Relaxed structures from a DFT study of an adatom of H on the S face on free-standing monolayer WSSe (Janus 2H)

They can include metastable forms and reference structures, such as a clean host or a free molecule. Learned potentials proposed many of the starting structures, and made any amorphous part.

A slab (HS36Se36W36, charge +2, net moment 1 μB), relaxed in r2SCAN+rVV10:
109
Lattice="19.4011 0 0 -9.7005 16.8018 0 0 0 19" pbc="T T F"
Se 6.47 1.867 7.248
Se 9.699 1.867 7.248
Se 4.849 4.666 7.247
Se 8.085 4.67 7.246
Se 11.319 4.665 7.247
Se -3.231 7.466 7.247
Se -0.002 7.466 7.247
Se 3.235 7.47 7.247
Se 6.471 7.466 7.247
Se 9.698 7.466 7.247
Se 12.934 7.47 7.247
Se -4.853 10.266 7.247
Se -1.616 10.271 7.246
Se 1.621 10.266 7.247
Se -3.232 13.068 7.249
Se -0.001 13.068 7.249
Se -1.616 15.872 7.247
Se 0.003 1.873 7.259
Se 3.234 1.869 7.258
Se 12.935 1.869 7.259
Se 16.165 1.873 7.259
Se -1.616 4.668 7.259
Se 1.622 4.667 7.252
Se 14.547 4.667 7.252
Se 4.85 10.265 7.253
Se 8.085 10.27 7.255
Se 11.319 10.264 7.253
Se -6.467 13.071 7.256
Se 3.235 13.071 7.256
Se 6.466 13.06 7.26
Se 9.703 13.06 7.26
Se -8.074 15.868 7.262
Se -4.85 15.869 7.251
Se 1.617 15.868 7.251
Se 4.842 15.868 7.262
Se 8.085 15.87 7.33
W 8.084 2.808 8.947
W 3.237 5.608 8.949
W 6.463 5.597 8.946
W 9.706 5.597 8.946
W 12.931 5.608 8.949
W -4.844 8.398 8.947
W -1.616 8.408 8.946
W 1.612 8.398 8.947
W 4.856 8.394 8.949
W 11.313 8.393 8.949
W -3.239 11.197 8.947
W 0.007 11.197 8.947
W -1.616 14.01 8.948
W -3.236 16.8 8.949
W 0.004 16.8 8.949
W 0.058 0.032 8.976
W 3.244 0.003 8.96
W 12.925 0.002 8.96
W 16.111 0.032 8.976
W -1.616 2.802 8.962
W 1.615 2.806 8.96
W 4.86 2.8 8.951
W 11.309 2.8 8.951
W 14.554 2.806 8.96
W 0.01 5.601 8.951
W 16.159 5.601 8.952
W 8.084 8.403 8.95
W -6.465 11.204 8.951
W 3.232 11.204 8.951
W 6.461 11.193 8.959
W 9.708 11.193 8.959
W 8.085 13.941 8.976
W -4.843 14.001 8.951
W 1.611 14.001 8.951
W 4.853 13.998 8.963
W 11.315 13.998 8.963
S 8.085 15.871 10.395
S 0.009 1.894 10.505
S 3.243 1.876 10.486
S 6.474 1.867 10.48
S 9.694 1.867 10.48
S 12.926 1.875 10.487
S 16.16 1.893 10.505
S -1.616 4.678 10.482
S 1.626 4.676 10.485
S 4.851 4.668 10.481
S 8.085 4.671 10.478
S 11.318 4.668 10.481
S 14.542 4.676 10.485
S -3.23 7.469 10.48
S -0.002 7.469 10.48
S 3.234 7.471 10.479
S 6.471 7.462 10.48
S 9.698 7.462 10.48
S 12.935 7.471 10.479
S -4.851 10.264 10.48
S -1.616 10.272 10.477
S 1.618 10.264 10.48
S 4.842 10.256 10.483
S 8.084 10.26 10.488
S 11.326 10.256 10.483
S 6.452 13.043 10.503
S 9.717 13.043 10.503
S -6.459 13.067 10.485
S -3.228 13.065 10.479
S -0.005 13.065 10.479
S 3.227 13.067 10.485
S -8.052 15.862 10.502
S -4.841 15.866 10.486
S -1.616 15.872 10.48
S 1.608 15.866 10.486
S 4.82 15.862 10.502
H 8.085 15.873 11.754

A slab (HS36Se36W36, charge +1), relaxed in r2SCAN+rVV10:
109
Lattice="19.4011 0 0 -9.7005 16.8018 0 0 0 19" pbc="T T F"
Se 0.006 1.875 7.264
Se 3.236 1.868 7.263
Se 6.469 1.868 7.254
Se 9.7 1.868 7.255
Se 12.933 1.867 7.264
Se 16.162 1.875 7.264
Se -1.616 4.667 7.262
Se 1.621 4.67 7.258
Se 4.853 4.667 7.255
Se 8.085 4.667 7.254
Se 11.316 4.666 7.255
Se 14.548 4.669 7.258
Se -3.233 7.467 7.254
Se 0.001 7.467 7.254
Se 3.235 7.466 7.254
Se 6.469 7.465 7.255
Se 9.7 7.465 7.255
Se 12.934 7.466 7.255
Se -4.85 10.267 7.254
Se -1.616 10.267 7.253
Se 1.618 10.267 7.254
Se 4.85 10.263 7.258
Se 8.084 10.265 7.263
Se 11.319 10.263 7.258
Se -6.466 13.067 7.262
Se -3.233 13.068 7.254
Se 0 13.068 7.254
Se 3.233 13.067 7.262
Se 6.463 13.059 7.264
Se 9.706 13.058 7.264
Se -8.073 15.868 7.263
Se -4.846 15.869 7.257
Se -1.616 15.869 7.254
Se 1.613 15.869 7.258
Se 4.84 15.868 7.264
Se 8.084 15.868 7.328
W 0.055 0.031 8.975
W 6.471 0.002 8.955
W 9.698 0.002 8.955
W 16.113 0.031 8.975
W -1.616 2.801 8.965
W 1.621 2.809 8.963
W 4.855 2.802 8.957
W 8.084 2.801 8.954
W 11.314 2.802 8.957
W 14.548 2.809 8.964
W -3.236 5.603 8.957
W 0.004 5.603 8.956
W 3.238 5.601 8.955
W 6.469 5.599 8.954
W 9.7 5.599 8.954
W 12.931 5.601 8.955
W -4.85 8.4 8.953
W -1.616 8.4 8.952
W 1.618 8.4 8.953
W 4.852 8.396 8.955
W 8.084 8.395 8.957
W 11.317 8.396 8.955
W -6.465 11.196 8.956
W -3.233 11.201 8.952
W 0.001 11.2 8.952
W 3.233 11.196 8.956
W 6.462 11.193 8.964
W 9.707 11.193 8.964
W 8.084 13.938 8.975
W -8.082 14.001 8.965
W -4.846 14.002 8.956
W -1.616 14.001 8.953
W 1.613 14.002 8.956
W 4.85 14 8.965
W -6.457 16.8 8.963
W 3.224 16.8 8.964
S 8.085 15.868 10.388
S 0.011 1.893 10.504
S 3.243 1.871 10.49
S 6.471 1.868 10.486
S 9.697 1.868 10.486
S 12.926 1.871 10.491
S 16.158 1.893 10.504
S -1.616 4.675 10.487
S 1.623 4.677 10.489
S 4.854 4.668 10.486
S 8.084 4.667 10.485
S 11.315 4.669 10.487
S 14.546 4.677 10.489
S -3.233 7.47 10.485
S 0.001 7.47 10.484
S 3.234 7.467 10.485
S 6.467 7.463 10.486
S 9.701 7.463 10.486
S 12.935 7.467 10.485
S -4.847 10.266 10.484
S -1.616 10.267 10.482
S 1.615 10.265 10.484
S 4.845 10.257 10.489
S 8.084 10.257 10.491
S 11.324 10.257 10.489
S 6.45 13.045 10.504
S 9.719 13.045 10.504
S -6.46 13.064 10.487
S -3.23 13.066 10.484
S -0.002 13.066 10.484
S 3.227 13.063 10.487
S -8.055 15.864 10.503
S -4.838 15.867 10.488
S -1.616 15.868 10.484
S 1.605 15.867 10.489
S 4.823 15.864 10.504
H 8.085 15.868 11.747

A slab (HS36Se36W36, charge +1), relaxed in r2SCAN+rVV10:
109
Lattice="19.4011 0 0 -9.7005 16.8018 0 0 0 19" pbc="T T F"
Se 3.228 1.863 7.73
Se 6.465 1.867 7.713
Se 9.701 1.867 7.71
Se 12.936 1.868 7.72
Se 16.169 1.864 7.741
Se -1.617 4.663 7.725
Se 1.617 4.662 7.722
Se 4.85 4.664 7.713
Se 8.083 4.666 7.708
Se 11.317 4.666 7.709
Se 14.55 4.664 7.718
Se -3.234 7.466 7.711
Se 0.001 7.465 7.712
Se 3.235 7.466 7.71
Se 6.468 7.466 7.71
Se 9.7 7.466 7.709
Se 12.933 7.466 7.709
Se -4.851 10.268 7.711
Se -1.615 10.268 7.709
Se 1.62 10.269 7.711
Se 4.853 10.268 7.715
Se 8.086 10.268 7.72
Se 11.315 10.268 7.718
Se -6.47 13.069 7.725
Se -3.234 13.069 7.712
Se 0.003 13.07 7.711
Se 3.242 13.072 7.723
Se 6.477 13.072 7.741
Se 9.699 13.07 7.741
Se -4.854 15.87 7.722
Se -1.617 15.869 7.711
Se 1.619 15.87 7.715
Se 4.859 15.874 7.741
Se -0.001 1.855 7.759
Se -8.093 15.872 7.759
Se 8.08 15.865 7.786
W 3.245 0.002 9.436
W 6.471 0.002 9.413
W 9.699 0.002 9.41
W 12.925 0.005 9.424
W 1.625 2.808 9.436
W 4.853 2.801 9.419
W 8.084 2.801 9.409
W 11.314 2.803 9.412
W 14.545 2.805 9.428
W 17.777 2.808 9.439
W -3.236 5.604 9.416
W 0.001 5.603 9.418
W 3.237 5.602 9.413
W 6.469 5.599 9.409
W 9.7 5.599 9.408
W 12.931 5.601 9.411
W -4.851 8.4 9.409
W -1.616 8.401 9.409
W 1.619 8.401 9.409
W 4.852 8.398 9.41
W 8.085 8.396 9.412
W 11.317 8.397 9.41
W -6.465 11.196 9.416
W -3.232 11.2 9.409
W 0.001 11.201 9.408
W 3.235 11.2 9.414
W 6.467 11.19 9.424
W 9.702 11.193 9.428
W -4.847 14 9.418
W -1.615 14.002 9.409
W 1.617 14.003 9.414
W 4.851 14.001 9.434
W 11.321 13.99 9.439
W 0.001 -0.001 9.471
W 16.151 0.019 9.46
W 8.092 13.976 9.46
S 6.473 1.869 10.944
S 9.698 1.869 10.941
S 4.856 4.671 10.944
S 8.085 4.667 10.939
S 11.313 4.669 10.941
S 14.544 4.678 10.948
S -3.234 7.472 10.941
S 0.001 7.473 10.942
S 3.235 7.469 10.941
S 6.468 7.463 10.941
S 9.701 7.462 10.941
S 12.934 7.467 10.94
S -4.846 10.263 10.941
S -1.615 10.268 10.938
S 1.616 10.267 10.94
S 4.846 10.257 10.946
S 11.324 10.255 10.948
S -3.227 13.065 10.942
S -0.001 13.067 10.94
S -1.614 15.868 10.941
S 1.606 15.869 10.946
S 0.003 1.919 10.974
S 3.247 1.874 10.963
S 12.921 1.874 10.952
S 16.152 1.893 10.977
S -1.621 4.685 10.954
S 1.624 4.683 10.952
S 8.084 10.252 10.952
S 6.453 13.037 10.968
S 9.716 13.04 10.977
S -6.453 13.054 10.954
S 3.227 13.063 10.95
S -8.036 15.844 10.974
S -4.832 15.865 10.952
S 4.817 15.87 10.968
S 7.937 15.783 11.07
H 9.196 16.509 11.292

A slab (HS36Se36W36, net moment 1 μB), relaxed in r2SCAN+rVV10:
109
Lattice="19.4011 0 0 -9.7005 16.8018 0 0 0 19" pbc="T T F"
Se 3.23 1.863 7.339
Se 6.466 1.864 7.332
Se 9.703 1.864 7.333
Se 12.939 1.863 7.339
Se -1.616 4.665 7.334
Se 1.616 4.665 7.331
Se 4.849 4.662 7.326
Se 8.084 4.661 7.323
Se 11.32 4.662 7.326
Se 14.553 4.664 7.331
Se -3.232 7.467 7.326
Se -0.001 7.467 7.326
Se 3.231 7.464 7.321
Se 6.466 7.461 7.315
Se 9.703 7.461 7.315
Se 12.938 7.464 7.321
Se -4.848 10.27 7.323
Se -1.616 10.271 7.326
Se 1.615 10.27 7.323
Se 4.844 10.261 7.313
Se 8.084 10.261 7.308
Se 11.325 10.261 7.313
Se -6.469 13.076 7.332
Se -3.234 13.072 7.331
Se 0.001 13.072 7.331
Se 3.237 13.076 7.332
Se 6.452 13.057 7.295
Se 9.716 13.057 7.295
Se -4.855 15.871 7.339
Se -1.616 15.869 7.335
Se 1.623 15.871 7.339
Se -0.002 1.861 7.353
Se 16.17 1.86 7.353
Se -8.095 15.877 7.353
Se 4.863 15.877 7.354
Se 8.084 15.88 7.378
W 3.232 0.001 9.043
W 6.467 0 9.033
W 9.702 0 9.033
W 12.936 0.001 9.043
W -1.616 2.811 9.044
W 1.621 2.808 9.038
W 4.851 2.8 9.031
W 8.084 2.8 9.027
W 11.318 2.8 9.031
W 14.547 2.808 9.038
W -3.233 5.604 9.028
W 0.001 5.605 9.028
W 3.235 5.602 9.024
W 6.468 5.599 9.019
W 9.701 5.599 9.019
W 12.934 5.602 9.024
W -4.85 8.402 9.021
W -1.616 8.403 9.023
W 1.618 8.402 9.021
W 4.851 8.398 9.014
W 8.084 8.396 9.009
W 11.318 8.398 9.014
W -3.233 11.202 9.025
W 0.001 11.202 9.025
W 3.236 11.199 9.019
W 6.464 11.194 9.004
W 9.705 11.194 9.004
W 12.933 11.199 9.019
W -4.85 14.001 9.032
W -1.616 14.001 9.031
W 1.618 14.001 9.032
W 4.862 13.999 9.031
W 8.083 13.952 8.969
W 11.306 14 9.031
W -0.002 0.014 9.075
W 16.171 0.014 9.076
S 3.237 7.471 10.55
S 6.469 7.468 10.544
S 9.7 7.469 10.544
S 12.932 7.471 10.549
S 4.855 10.264 10.544
S 8.085 10.263 10.532
S 11.314 10.264 10.544
S 6.483 13.058 10.54
S 9.685 13.058 10.539
S 0.009 1.895 10.578
S 3.238 1.872 10.568
S 6.469 1.869 10.56
S 9.7 1.869 10.56
S 12.93 1.872 10.569
S 16.16 1.895 10.578
S -1.616 4.682 10.565
S 1.621 4.68 10.56
S 4.853 4.672 10.554
S 8.084 4.67 10.552
S 11.316 4.672 10.554
S 14.548 4.68 10.56
S -3.234 7.474 10.554
S 0.002 7.474 10.554
S -4.852 10.268 10.551
S -1.616 10.269 10.554
S 1.62 10.268 10.552
S -6.473 13.062 10.554
S -3.233 13.065 10.56
S 0.001 13.065 10.56
S 3.24 13.062 10.555
S -8.074 15.857 10.576
S -4.847 15.866 10.565
S -1.616 15.867 10.562
S 1.615 15.866 10.565
S 4.842 15.856 10.576
S 8.085 15.997 10.719
H 17.787 0.205 11.705

A slab (HS36Se36W36, net moment 1 μB), relaxed in r2SCAN+rVV10:
109
Lattice="19.4011 0 0 -9.7005 16.8018 0 0 0 19" pbc="T T F"
Se 3.22 1.868 7.337
Se 6.453 1.87 7.324
Se 9.686 1.871 7.314
Se 12.92 1.872 7.308
Se 16.156 1.887 7.296
Se -1.621 4.663 7.331
Se 1.607 4.663 7.337
Se 4.838 4.67 7.33
Se 8.07 4.672 7.321
Se 11.304 4.674 7.314
Se 14.54 4.678 7.312
Se -3.239 7.47 7.322
Se -0.006 7.467 7.329
Se 3.225 7.469 7.332
Se 6.456 7.473 7.33
Se 9.688 7.474 7.324
Se 12.924 7.473 7.319
Se -4.858 10.271 7.323
Se -1.623 10.269 7.324
Se 1.612 10.269 7.329
Se 4.846 10.274 7.337
Se 8.074 10.275 7.337
Se 11.307 10.272 7.328
Se -6.478 13.071 7.331
Se -3.243 13.069 7.323
Se -0.007 13.068 7.322
Se 3.232 13.07 7.331
Se -8.099 15.872 7.35
Se -4.862 15.871 7.328
Se -1.629 15.87 7.319
Se 1.6 15.868 7.312
Se 4.825 15.864 7.296
Se -0.008 1.855 7.351
Se 6.471 13.077 7.351
Se 9.687 13.075 7.35
Se 8.085 15.865 7.376
W 3.233 0.002 9.035
W 6.46 0.002 9.021
W 9.69 0.003 9.013
W 12.917 0.002 9.004
W 16.118 0.026 8.97
W 1.608 2.8 9.041
W 4.842 2.803 9.029
W 8.074 2.803 9.017
W 11.304 2.805 9.008
W 14.538 2.81 9.004
W 17.768 2.794 9.03
W -0.01 5.603 9.03
W 3.224 5.602 9.031
W 6.458 5.603 9.025
W 9.691 5.603 9.017
W 12.923 5.604 9.013
W 16.156 5.603 9.018
W -1.625 8.402 9.023
W 1.607 8.403 9.029
W 4.842 8.404 9.031
W 8.075 8.403 9.028
W 11.31 8.402 9.021
W 14.543 8.402 9.019
W -3.24 11.202 9.021
W -0.008 11.203 9.023
W 3.224 11.204 9.03
W 6.46 11.204 9.041
W 9.696 11.196 9.035
W 12.929 11.201 9.026
W -8.084 13.999 9.041
W -4.855 14.002 9.026
W -1.624 14.003 9.019
W 1.607 14.007 9.018
W 4.845 14.015 9.03
W 8.089 13.999 9.072
W -9.698 16.794 9.073
S 9.693 1.87 10.543
S 12.921 1.871 10.532
S 16.143 1.861 10.54
S 8.077 4.668 10.55
S 11.308 4.668 10.543
S 14.537 4.668 10.543
S -3.244 7.468 10.55
S 12.927 7.466 10.548
S -0.008 13.073 10.55
S -1.621 15.871 10.548
S 1.607 15.876 10.543
S 4.84 15.889 10.54
S -0.014 1.883 10.574
S 3.232 1.87 10.566
S 6.463 1.869 10.552
S -1.634 4.668 10.553
S 1.607 4.673 10.563
S 4.844 4.67 10.558
S -0.012 7.471 10.558
S 3.224 7.47 10.56
S 6.459 7.467 10.558
S 9.695 7.466 10.552
S -4.855 10.266 10.552
S -1.625 10.27 10.552
S 1.605 10.272 10.558
S 4.838 10.269 10.563
S 8.078 10.264 10.566
S 11.317 10.26 10.557
S 9.712 13.048 10.575
S -6.463 13.063 10.562
S -3.236 13.069 10.552
S 3.222 13.078 10.553
S 6.444 13.068 10.574
S -8.063 15.864 10.576
S -4.846 15.868 10.557
S 8.19 15.804 10.717
H 9.064 15.299 11.704

A slab (HS36Se36W36, net moment 1 μB), relaxed in r2SCAN+rVV10:
109
Lattice="19.4011 0 0 -9.7005 16.8018 0 0 0 19" pbc="T T F"
Se -0.005 1.868 7.3
Se 3.228 1.864 7.304
Se 6.463 1.866 7.294
Se 9.698 1.868 7.294
Se 12.929 1.872 7.3
Se 16.16 1.906 7.269
Se -1.617 4.673 7.3
Se 1.615 4.667 7.296
Se 4.848 4.664 7.294
Se 8.081 4.665 7.294
Se 11.315 4.668 7.293
Se 14.545 4.677 7.294
Se -3.232 7.471 7.289
Se 0.001 7.469 7.291
Se 3.232 7.464 7.294
Se 6.467 7.464 7.294
Se 9.7 7.465 7.293
Se 12.936 7.469 7.288
Se -4.847 10.267 7.29
Se -1.615 10.269 7.291
Se 1.618 10.267 7.295
Se 4.852 10.261 7.298
Se 8.086 10.26 7.3
Se 11.322 10.259 7.294
Se 9.729 13.043 7.271
Se -6.463 13.066 7.3
Se -3.232 13.069 7.29
Se 0 13.07 7.295
Se 3.232 13.067 7.299
Se 6.454 13.053 7.306
Se -8.085 15.864 7.3
Se -4.852 15.868 7.296
Se -1.62 15.869 7.294
Se 1.612 15.874 7.298
Se 4.833 15.864 7.307
Se 8.046 15.847 7.404
W 0.049 0.029 9.008
W 6.465 0.001 8.993
W 9.692 0.004 8.993
W 12.921 0.004 9.003
W 16.069 0.119 9.017
W 1.61 2.805 9
W 4.85 2.8 8.995
W 8.081 2.798 8.992
W 11.312 2.805 8.993
W 14.558 2.818 8.997
W 17.773 2.804 9
W -3.238 5.611 8.991
W 0.001 5.609 8.993
W 3.233 5.598 8.993
W 6.463 5.599 8.992
W 9.698 5.599 8.991
W 12.931 5.61 8.991
W -4.849 8.402 8.988
W -1.615 8.401 8.989
W 1.615 8.399 8.991
W 4.85 8.392 8.993
W 8.084 8.393 8.994
W 11.324 8.394 8.991
W -6.461 11.193 8.991
W -3.233 11.203 8.989
W -0.001 11.201 8.99
W 3.231 11.2 8.995
W 6.464 11.187 9.003
W 9.718 11.199 8.997
W 8.134 13.857 9.016
W -4.843 13.999 8.993
W -1.62 14.001 8.991
W 1.614 14 8.995
W 4.837 13.992 9.005
W 11.314 13.991 9
W -6.467 16.794 9
S 8.041 15.844 10.375
S -0.001 1.885 10.538
S 3.234 1.867 10.525
S 6.466 1.866 10.523
S 9.696 1.869 10.523
S 12.927 1.882 10.523
S -1.618 4.68 10.52
S 1.616 4.674 10.525
S 4.849 4.666 10.523
S 8.081 4.666 10.52
S 11.315 4.672 10.521
S 14.544 4.686 10.522
S -3.233 7.474 10.52
S -0.001 7.472 10.522
S 3.231 7.464 10.522
S 6.467 7.462 10.523
S 9.703 7.463 10.521
S 12.938 7.47 10.522
S -4.845 10.266 10.52
S -1.617 10.268 10.518
S 1.613 10.265 10.521
S 4.843 10.254 10.525
S 8.093 10.254 10.524
S 11.329 10.253 10.523
S 6.447 13.038 10.538
S -6.457 13.061 10.52
S -3.231 13.066 10.522
S -0.004 13.067 10.521
S 3.222 13.061 10.528
S -8.069 15.859 10.538
S -4.845 15.865 10.525
S -1.621 15.868 10.521
S 1.602 15.87 10.525
S 4.816 15.865 10.536
S 16.155 1.934 10.57
S 9.75 13.025 10.569
H 8.091 15.872 11.731

A slab (HS36Se36W36, net moment 1 μB), relaxed in r2SCAN+rVV10:
109
Lattice="19.4011 0 0 -9.7005 16.8018 0 0 0 19" pbc="T T F"
Se 0.006 1.904 7.269
Se 3.237 1.872 7.297
Se 6.468 1.869 7.289
Se 9.704 1.867 7.29
Se 12.939 1.864 7.301
Se 16.172 1.867 7.299
Se -1.618 4.671 7.297
Se 1.621 4.675 7.291
Se 4.851 4.669 7.289
Se 8.085 4.666 7.289
Se 11.319 4.664 7.29
Se 14.552 4.666 7.293
Se -3.236 7.469 7.287
Se -0.002 7.471 7.286
Se 3.23 7.469 7.284
Se 6.466 7.466 7.289
Se 9.699 7.466 7.289
Se 12.934 7.465 7.29
Se -4.853 10.268 7.291
Se -1.62 10.269 7.287
Se 1.612 10.268 7.286
Se 4.845 10.26 7.291
Se 8.081 10.262 7.297
Se 11.314 10.262 7.295
Se 6.438 13.044 7.269
Se -6.467 13.068 7.296
Se -3.236 13.07 7.291
Se -0.003 13.069 7.286
Se 3.229 13.066 7.297
Se 9.712 13.056 7.305
Se -8.067 15.864 7.305
Se -4.847 15.874 7.295
Se -1.615 15.869 7.29
Se 1.618 15.868 7.293
Se 4.851 15.864 7.299
Se 8.12 15.847 7.402
W 3.246 0.004 9
W 6.474 0.005 8.989
W 9.702 0.002 8.989
W 16.118 0.028 9.008
W 0.098 0.115 9.016
W -1.607 2.803 8.998
W 1.609 2.817 8.995
W 4.855 2.805 8.99
W 8.086 2.799 8.987
W 11.316 2.801 8.991
W 14.556 2.805 8.998
W -3.236 5.608 8.99
W 0.003 5.61 8.988
W 3.235 5.61 8.987
W 6.468 5.6 8.986
W 9.703 5.6 8.987
W 12.933 5.599 8.989
W -4.85 8.399 8.987
W -1.62 8.401 8.985
W 1.614 8.402 8.984
W 4.843 8.394 8.987
W 8.082 8.395 8.99
W 11.316 8.392 8.989
W -6.466 11.2 8.992
W -3.234 11.201 8.986
W -0.002 11.203 8.985
W 3.227 11.193 8.988
W 6.448 11.2 8.995
W 9.702 11.188 9
W 8.032 13.859 9.016
W -8.071 13.994 9.004
W -4.849 14 8.992
W -1.615 14.002 8.987
W 1.609 13.999 8.99
W 4.852 13.991 8.998
W 3.232 16.794 8.998
S 8.126 15.844 10.375
S 3.24 1.882 10.521
S 6.47 1.87 10.519
S 9.7 1.867 10.519
S 12.932 1.868 10.522
S 16.167 1.885 10.537
S -1.616 4.68 10.518
S 1.622 4.686 10.519
S 4.852 4.672 10.516
S 8.085 4.667 10.516
S 11.317 4.667 10.519
S 14.55 4.675 10.522
S -3.234 7.472 10.518
S -0.002 7.474 10.516
S 3.228 7.47 10.518
S 6.463 7.463 10.516
S 9.699 7.463 10.519
S 12.936 7.465 10.517
S -4.848 10.265 10.517
S -1.618 10.268 10.514
S 1.61 10.265 10.516
S 4.836 10.253 10.519
S 8.073 10.254 10.521
S 11.323 10.254 10.522
S 9.721 13.039 10.536
S -6.456 13.061 10.525
S -3.23 13.067 10.517
S -0.005 13.065 10.518
S 3.222 13.061 10.517
S -8.049 15.865 10.536
S -4.836 15.87 10.522
S -1.614 15.868 10.517
S 1.609 15.865 10.522
S 4.834 15.859 10.537
S 0.013 1.932 10.568
S 6.417 13.025 10.568
H 8.083 15.867 11.731

A slab (HS36Se36W36, charge +1), relaxed in HSE06:
109
Lattice="19.3317 0 0 -9.6658 16.7417 0 0 0 19" pbc="T T F"
Se 0.005 1.868 7.272
Se 3.223 1.861 7.268
Se 6.444 1.861 7.257
Se 9.666 1.861 7.257
Se 12.887 1.86 7.267
Se 16.105 1.868 7.271
Se -1.61 4.65 7.267
Se 1.614 4.653 7.262
Se 4.835 4.65 7.257
Se 8.055 4.651 7.256
Se 11.276 4.65 7.257
Se 14.496 4.653 7.261
Se -3.222 7.441 7.257
Se 0.001 7.44 7.257
Se 3.223 7.441 7.257
Se 6.445 7.44 7.258
Se 9.665 7.44 7.258
Se 12.887 7.441 7.257
Se -4.833 10.231 7.257
Se -1.61 10.231 7.256
Se 1.612 10.231 7.257
Se 4.833 10.228 7.262
Se 8.056 10.231 7.269
Se 11.278 10.228 7.263
Se -6.444 13.022 7.268
Se -3.222 13.022 7.257
Se 0 13.021 7.257
Se 3.223 13.021 7.267
Se 6.44 13.014 7.273
Se 9.67 13.013 7.273
Se -8.045 15.812 7.272
Se -4.829 15.813 7.262
Se -1.611 15.812 7.257
Se 1.608 15.813 7.261
Se 4.824 15.812 7.271
Se 8.055 15.811 7.338
W 0.054 0.031 8.981
W 6.447 0.002 8.953
W 9.663 0.002 8.953
W 16.056 0.031 8.98
W -1.611 2.791 8.968
W 1.615 2.8 8.965
W 4.838 2.793 8.955
W 8.055 2.791 8.951
W 11.273 2.793 8.955
W 14.496 2.8 8.964
W -3.224 5.584 8.956
W 0.004 5.584 8.956
W 3.226 5.582 8.954
W 6.445 5.58 8.951
W 9.665 5.58 8.951
W 12.885 5.582 8.953
W -4.832 8.371 8.951
W -1.61 8.371 8.951
W 1.611 8.371 8.952
W 4.834 8.367 8.954
W 8.055 8.366 8.956
W 11.277 8.367 8.954
W -6.442 11.157 8.957
W -3.221 11.161 8.951
W 0 11.161 8.951
W 3.221 11.157 8.956
W 6.437 11.154 8.965
W 9.673 11.154 8.966
W 8.055 13.89 8.981
W -8.054 13.951 8.969
W -4.828 13.952 8.956
W -1.611 13.951 8.951
W 1.607 13.952 8.956
W 4.832 13.951 8.968
W -6.434 16.74 8.965
W 3.212 16.739 8.964
S 8.054 15.812 10.391
S 0.012 1.89 10.503
S 3.233 1.866 10.487
S 6.448 1.862 10.481
S 9.662 1.862 10.48
S 12.878 1.866 10.486
S 16.098 1.889 10.503
S -1.611 4.66 10.484
S 1.617 4.662 10.485
S 4.837 4.653 10.481
S 8.055 4.65 10.478
S 11.274 4.653 10.48
S 14.493 4.662 10.485
S -3.222 7.444 10.48
S 0.001 7.444 10.48
S 3.222 7.441 10.48
S 6.444 7.436 10.481
S 9.667 7.436 10.481
S 12.889 7.441 10.48
S -4.829 10.229 10.48
S -1.61 10.231 10.477
S 1.608 10.229 10.48
S 4.826 10.22 10.486
S 8.055 10.22 10.488
S 11.285 10.22 10.486
S -6.435 13.017 10.485
S -3.218 13.02 10.48
S -0.003 13.02 10.48
S 3.213 13.017 10.484
S 6.424 12.997 10.504
S 9.685 12.997 10.504
S -8.023 15.808 10.504
S -4.819 15.811 10.485
S -1.611 15.811 10.479
S 1.598 15.811 10.485
S 4.802 15.808 10.503
H 8.052 15.812 11.744

A slab (HS36Se36W36, net moment 1 μB), relaxed in HSE06:
109
Lattice="19.3317 0 0 -9.6658 16.7417 0 0 0 19" pbc="T T F"
Se -0.007 1.858 7.313
Se 3.215 1.856 7.315
Se 6.44 1.859 7.304
Se 9.664 1.862 7.304
Se 12.885 1.867 7.311
Se 16.101 1.908 7.276
Se 1.61 4.649 7.306
Se 4.831 4.646 7.304
Se 8.052 4.648 7.303
Se -1.609 4.657 7.311
Se 11.275 4.652 7.301
Se 14.494 4.666 7.302
Se -3.218 7.447 7.297
Se 0.003 7.443 7.3
Se 3.222 7.437 7.303
Se 6.445 7.437 7.304
Se 9.667 7.437 7.301
Se 12.892 7.443 7.297
Se -4.826 10.232 7.298
Se -1.606 10.234 7.3
Se 1.615 10.231 7.304
Se 4.837 10.225 7.308
Se 8.06 10.223 7.311
Se 11.287 10.219 7.302
Se -6.438 13.02 7.311
Se -3.218 13.023 7.3
Se 0.003 13.024 7.304
Se 3.222 13.021 7.31
Se 6.432 13.006 7.322
Se 9.701 12.99 7.278
Se -8.06 15.806 7.313
Se -4.835 15.811 7.306
Se -1.613 15.813 7.303
Se 1.609 15.818 7.308
Se 4.817 15.807 7.323
Se 8.008 15.785 7.426
W 0.045 0.026 9.018
W 6.442 0 8.998
W 9.659 0.003 8.998
W 12.874 0.006 9.009
W 16.008 0.141 9.027
W 1.602 2.795 9.007
W 4.832 2.789 9
W 8.052 2.789 8.997
W 11.272 2.797 8.998
W 14.505 2.818 9.003
W 17.709 2.797 9.007
W -3.225 5.594 8.995
W 0.004 5.589 8.999
W 3.222 5.578 8.998
W 6.442 5.577 8.997
W 9.665 5.579 8.995
W 12.885 5.591 8.995
W -4.828 8.374 8.992
W -1.608 8.374 8.993
W 1.611 8.37 8.996
W 4.833 8.362 8.998
W 8.059 8.362 8.998
W 11.285 8.363 8.995
W 6.442 11.143 9.009
W -6.434 11.151 8.996
W -3.218 11.162 8.993
W 0.002 11.162 8.995
W 3.221 11.158 9.001
W 9.693 11.152 9.003
W 8.121 13.793 9.027
W 4.817 13.939 9.015
W 11.276 13.939 9.007
W -4.824 13.95 8.999
W -1.611 13.952 8.996
W 1.608 13.951 9.001
W -6.444 16.731 9.007
S 8 15.78 10.375
S -0.002 1.878 10.542
S 3.221 1.86 10.526
S 6.443 1.86 10.525
S 9.662 1.863 10.524
S 12.882 1.879 10.525
S 4.832 4.649 10.525
S 8.054 4.649 10.522
S -1.611 4.668 10.522
S 1.611 4.658 10.528
S 11.275 4.656 10.522
S 14.492 4.677 10.525
S -3.219 7.45 10.522
S 0.001 7.447 10.523
S 3.22 7.437 10.523
S 6.445 7.435 10.524
S 9.671 7.435 10.522
S 12.894 7.444 10.522
S -4.824 10.229 10.522
S -1.608 10.232 10.52
S 1.609 10.228 10.524
S 4.827 10.216 10.528
S 8.069 10.215 10.525
S 11.296 10.212 10.525
S -6.43 13.012 10.522
S -3.216 13.018 10.524
S -0.003 13.02 10.524
S 3.208 13.012 10.533
S 6.423 12.987 10.541
S -8.04 15.8 10.542
S -4.826 15.808 10.528
S -1.614 15.811 10.523
S 1.597 15.814 10.529
S 4.796 15.809 10.539
S 16.093 1.944 10.581
S 9.727 12.966 10.579
H 8.059 15.813 11.724
